Relaxed surfaces of Mn3NiN (Pm-3m)

Miller indices refer to the conventional cell with roughly a = 3.9 Å. A slab's termination, or an adsorbate's site, needn't be the most stable one. Unless it was free, the lattice is the bulk crystal's, which may come from another functional.

A (100) slab (12 Mn, 4 N and 4 Ni atoms, net moment 1.6 μB), relaxed in r2SCAN with the first 10 atoms held:
20
Lattice="3.8952 0 0 0 3.8952 0 0 0 27.8088" pbc="T T F"
Mn 1.948 0 10.989
N 1.948 1.948 11.045
Mn 0 1.948 11.101
Ni 0 0 12.97
Mn 1.948 1.948 12.97
Mn 1.948 0 14.839
N 1.948 1.948 14.895
Mn 0 1.948 14.95
Ni 0 0 16.819
Mn 1.948 1.948 16.819
N 1.948 1.948 7.134
Mn 1.948 0 7.212
Mn 0 1.948 7.329
Ni 0 0 9.132
Mn 1.948 1.948 9.109
Mn 1.948 0 18.73
N 1.948 1.948 18.731
Mn 0 1.948 18.808
Ni 0 0 20.426
Mn 1.948 1.948 20.861

A (210) slab (18 Mn, 6 N and 6 Ni atoms, net moment 0.6 μB), relaxed in r2SCAN with the first 10 atoms held:
30
Lattice="3.8952 0 0 0 8.6282 0 0 0 23.8632" pbc="T T F"
Mn 0 4.223 10.616
N 1.948 4.273 10.641
Mn 1.948 0.009 10.666
Ni 0 1.676 11.51
Mn 1.948 5.99 11.51
Mn 1.948 3.444 12.404
Mn 0 7.658 12.353
N 1.948 7.708 12.379
Mn 1.948 0.797 13.248
Ni 0 5.111 13.248
Mn 0 5.607 7.17
N 1.948 5.929 7.152
Mn 1.948 2.358 7.256
Mn 1.948 7.531 8.19
Ni 0 3.327 8.34
N 1.948 0.805 8.797
Mn 1.948 5.001 8.819
Mn 0 0.772 8.855
Ni 0 6.776 9.775
Mn 1.948 2.462 9.89
Mn 0 2.469 14.028
N 1.948 2.52 14.088
Mn 1.948 6.843 14.133
Mn 1.948 4.241 15.021
Ni 0 8.571 15.073
Mn 0 5.921 15.719
Mn 1.948 1.681 15.931
N 1.948 5.93 15.885
Ni 0 3.355 16.242
Mn 1.948 7.795 16.541

A (110) slab (24 Mn, 8 N and 8 Ni atoms), relaxed in r2SCAN with the first 16 atoms held:
40
Lattice="5.5086 0 0 0 7.6989 0 0 0 25.2972" pbc="T T F"
Ni 0 0 11.271
Mn 2.754 0 11.271
N 2.754 1.925 11.271
Ni 0 3.849 11.271
Mn 2.754 3.849 11.271
N 2.754 5.774 11.271
Mn 4.131 1.869 12.649
Mn 1.377 1.98 12.649
Mn 4.131 5.718 12.649
Mn 1.377 5.83 12.649
Mn 0 0 14.026
Ni 2.754 0 14.026
N 0 1.925 14.026
Mn 0 3.849 14.026
Ni 2.754 3.849 14.026
N 0 5.774 14.026
Mn 1.922 2.003 7.505
Mn 1.922 5.852 7.505
Mn 5.452 0.024 8.431
N 0.053 1.957 8.443
Mn 5.452 3.874 8.431
N 0.053 5.806 8.443
Ni 2.713 0.079 8.798
Ni 2.713 3.928 8.798
Mn 4.061 1.987 9.741
Mn 4.061 5.837 9.741
Mn 1.22 1.885 10.007
Mn 1.22 5.734 10.007
Mn 3.975 1.965 15.29
Mn 3.975 5.814 15.29
Mn 1.307 1.862 15.557
Mn 1.307 5.712 15.557
Ni 5.468 3.771 16.499
Ni 5.468 7.62 16.499
N 2.807 1.893 16.855
Mn 2.698 3.825 16.867
N 2.807 5.742 16.855
Mn 2.698 7.675 16.867
Mn 4.676 1.847 17.792
Mn 4.676 5.696 17.792

A (310) slab (54 Mn, 18 N and 18 Ni atoms), relaxed in r2SCAN with the first 40 atoms held:
90
Lattice="7.6989 0 0 0 12.3176 0 0 0 24.75" pbc="T T F"
Mn 1.869 1.848 10.219
Mn 5.718 1.848 10.219
Mn 1.98 8.006 10.219
Mn 5.83 8.006 10.219
Mn 0 0 10.835
N 1.925 0 10.835
Mn 3.849 0 10.835
N 5.774 0 10.835
Ni 0 6.159 10.835
Ni 3.849 6.159 10.835
Mn 1.98 4.311 11.451
Mn 5.83 4.311 11.451
Mn 1.869 10.47 11.451
Mn 5.718 10.47 11.451
Ni 0 2.464 12.067
Ni 3.849 2.464 12.067
Mn 0 8.622 12.067
N 1.925 8.622 12.067
Mn 3.849 8.622 12.067
N 5.774 8.622 12.067
Mn 1.98 0.616 12.683
Mn 5.83 0.616 12.683
Mn 1.869 6.775 12.683
Mn 5.718 6.775 12.683
Mn 0 4.927 13.299
N 1.925 4.927 13.299
Mn 3.849 4.927 13.299
N 5.774 4.927 13.299
Ni 0 11.086 13.299
Ni 3.849 11.086 13.299
Mn 1.869 3.079 13.915
Mn 5.718 3.079 13.915
Mn 1.98 9.238 13.915
Mn 5.83 9.238 13.915
Mn 0 1.232 14.531
N 1.925 1.232 14.531
Mn 3.849 1.232 14.531
N 5.774 1.232 14.531
Ni 0 7.391 14.531
Ni 3.849 7.391 14.531
N 1.88 11.112 7.142
N 5.729 11.112 7.142
Mn 3.801 11.391 7.133
Mn 7.651 11.391 7.133
Ni 3.758 4.788 7.548
Ni 7.608 4.788 7.548
Mn 1.895 2.863 7.685
Mn 5.745 2.863 7.685
Mn 1.829 9.394 7.949
Mn 5.678 9.394 7.949
N 1.906 7.45 8.327
N 5.755 7.45 8.327
Mn 3.841 7.353 8.376
Mn 7.691 7.353 8.376
Ni 0.007 1.279 8.63
Ni 3.856 1.279 8.63
Mn 1.884 5.559 8.947
Mn 5.734 5.559 8.947
Mn 1.952 11.862 8.905
Mn 5.802 11.862 8.905
N 1.904 3.702 9.633
Mn 3.833 3.689 9.624
N 5.753 3.702 9.633
Mn 7.682 3.689 9.624
Ni 3.801 9.894 9.653
Ni 7.65 9.894 9.653
Mn 1.88 11.643 14.982
Mn 5.729 11.643 14.982
Mn 1.99 5.578 15.131
Mn 5.839 5.578 15.131
Ni 3.796 3.622 15.698
Ni 7.646 3.622 15.698
Mn 0.008 9.884 15.736
Mn 3.858 9.884 15.736
N 1.929 9.843 15.846
N 5.778 9.843 15.846
Mn 1.862 7.924 16.265
Mn 5.711 7.924 16.265
Mn 1.918 1.643 16.548
Mn 5.768 1.643 16.548
Ni 0.007 12.286 16.678
Ni 3.856 12.286 16.678
Mn 3.846 6.065 16.904
Mn 7.695 6.065 16.904
N 1.917 6.121 17.045
N 5.767 6.121 17.045
Mn 1.881 4.091 17.272
Mn 5.73 4.091 17.272
Mn 1.928 11.067 17.576
Mn 5.777 11.067 17.576
